Relaxed structures: Cu(001) on Si-ended Ti3SiC2(0001) (312 MAX structure)

The metal film is strained to fit the substrate, and the learned potential PET-MAD placed it. DFT then relaxed the substrate's upper half and the film's two nearest planes, with the rest of the film rigid.

The substrate's slab alone (20 C, 10 Si and 30 Ti atoms), relaxed in r2SCAN+rVV10:
60
Lattice="-4.5923 2.6514 0 -1.5308 -7.9541 0 0 0 33.7119" pbc="T T F"
Ti -4.591 -6.186 5.5
Ti -1.53 -6.186 5.5
Ti -3.06 -3.534 5.5
Ti -4.591 -0.883 5.5
Ti -1.53 -0.883 5.5
C -3.061 -7.069 6.531
C -4.591 -4.418 6.531
C -1.53 -4.418 6.531
C -3.061 -1.767 6.531
C -4.591 0.885 6.531
Ti -6.122 -5.302 7.865
Ti -3.061 -5.302 7.865
Ti -4.591 -2.651 7.865
Ti -1.53 -2.651 7.865
Ti -3.061 0.001 7.865
C -4.592 -6.186 9.128
C -1.53 -6.186 9.128
C -3.061 -3.534 9.128
C -4.592 -0.883 9.128
C -1.53 -0.883 9.128
Ti -4.592 -4.418 10.231
Ti -1.531 -4.418 10.231
Ti -3.061 -1.767 10.231
Ti -4.592 0.884 10.231
Ti -1.531 0.884 10.231
Si -3.061 -5.303 12.272
Si -4.592 -2.651 12.272
Si -1.531 -2.651 12.272
Si -3.061 0 12.272
Si 0 0 12.272
Ti -4.594 -4.424 14.296
Ti -1.528 -4.421 14.292
Ti -3.058 -1.765 14.296
Ti -4.588 0.886 14.303
Ti -1.532 0.878 14.303
C -1.533 -6.194 15.403
C -3.059 -3.536 15.394
C -4.588 -0.879 15.404
C -1.53 -0.882 15.415
C -3.063 1.765 15.414
Ti -4.596 -2.649 16.649
Ti -3.065 -5.318 16.663
Ti -1.519 -2.639 16.663
Ti -3.058 0.007 16.71
Ti -0.004 -0.006 16.711
C -4.603 -4.437 17.936
C -1.525 -4.423 17.911
C -3.051 -1.747 17.935
C -4.584 0.895 18.046
C -1.535 0.871 18.047
Ti -3.067 -3.527 18.935
Ti -4.562 -6.143 19.122
Ti -1.519 -6.141 19.06
Ti -4.629 -0.917 19.055
Ti -1.552 -0.929 19.126
Si -4.432 -2.763 21.006
Si -3.015 -4.944 21.16
Si -1.803 -2.89 21.171
Si -5.501 -4.847 21.345
Si -3.159 -0.81 21.34

The substrate's slab alone (20 C, 10 Si and 30 Ti atoms), relaxed in r2SCAN+rVV10:
60
Lattice="-4.5923 2.6514 0 -1.5308 -7.9541 0 0 0 33.7119" pbc="T T F"
Ti -4.591 -6.186 5.5
Ti -1.53 -6.186 5.5
Ti -3.06 -3.534 5.5
Ti -4.591 -0.883 5.5
Ti -1.53 -0.883 5.5
C -3.061 -7.069 6.531
C -4.591 -4.418 6.531
C -1.53 -4.418 6.531
C -3.061 -1.767 6.531
C -4.591 0.885 6.531
Ti -6.122 -5.302 7.865
Ti -3.061 -5.302 7.865
Ti -4.591 -2.651 7.865
Ti -1.53 -2.651 7.865
Ti -3.061 0.001 7.865
C -4.592 -6.186 9.128
C -1.53 -6.186 9.128
C -3.061 -3.534 9.128
C -4.592 -0.883 9.128
C -1.53 -0.883 9.128
Ti -4.592 -4.418 10.231
Ti -1.531 -4.418 10.231
Ti -3.061 -1.767 10.231
Ti -4.592 0.884 10.231
Ti -1.531 0.884 10.231
Si -3.061 -5.303 12.272
Si -4.592 -2.651 12.272
Si -1.531 -2.651 12.272
Si -3.061 0 12.272
Si 0 0 12.272
Ti -4.592 -4.419 14.297
Ti -1.531 -4.419 14.297
Ti -3.062 -1.768 14.297
Ti -4.592 0.884 14.297
Ti -1.531 0.884 14.297
C -1.531 -6.186 15.407
C -3.062 -3.535 15.407
C -4.592 -0.884 15.407
C -1.531 -0.884 15.407
C -3.062 1.768 15.407
Ti -3.061 -5.303 16.686
Ti -4.592 -2.651 16.686
Ti -1.531 -2.651 16.686
Ti -3.061 0 16.686
Ti 0 0 16.686
C -4.592 -4.419 17.97
C -1.531 -4.419 17.97
C -3.062 -1.767 17.97
C -4.592 0.884 17.97
C -1.531 0.884 17.97
Ti -1.531 -6.186 19.074
Ti -3.062 -3.535 19.074
Ti -4.593 -0.884 19.074
Ti -1.531 -0.884 19.074
Ti -3.062 1.768 19.074
Si -3.063 -5.301 21.218
Si -4.594 -2.65 21.218
Si -1.532 -2.65 21.218
Si -3.063 0.002 21.218
Si -0.002 0.002 21.218

The strained film alone (24 Cu atoms), relaxed in r2SCAN+rVV10:
24
Lattice="-4.5923 2.6514 0 -1.5308 -7.9541 0 0 0 33.7119" pbc="T T F"
Cu -2.144 -5.555 23.518
Cu -4.44 -4.23 23.518
Cu -0.868 -3.346 23.518
Cu -3.164 -2.02 23.518
Cu -1.888 0.189 23.518
Cu -4.185 1.515 23.518
Cu -1.633 -7.323 25.158
Cu -3.929 -5.997 25.158
Cu -2.654 -3.788 25.158
Cu -4.95 -2.462 25.158
Cu -1.378 -1.578 25.158
Cu -3.674 -0.253 25.158
Cu -2.142 -5.554 26.871
Cu -4.438 -4.229 26.871
Cu -0.866 -3.345 26.871
Cu -3.163 -2.019 26.871
Cu -1.887 0.19 26.871
Cu -4.183 1.516 26.871
Cu -1.632 -7.322 28.652
Cu -3.928 -5.996 28.652
Cu -2.652 -3.787 28.652
Cu -4.948 -2.461 28.652
Cu -1.377 -1.577 28.652
Cu -3.673 -0.252 28.652
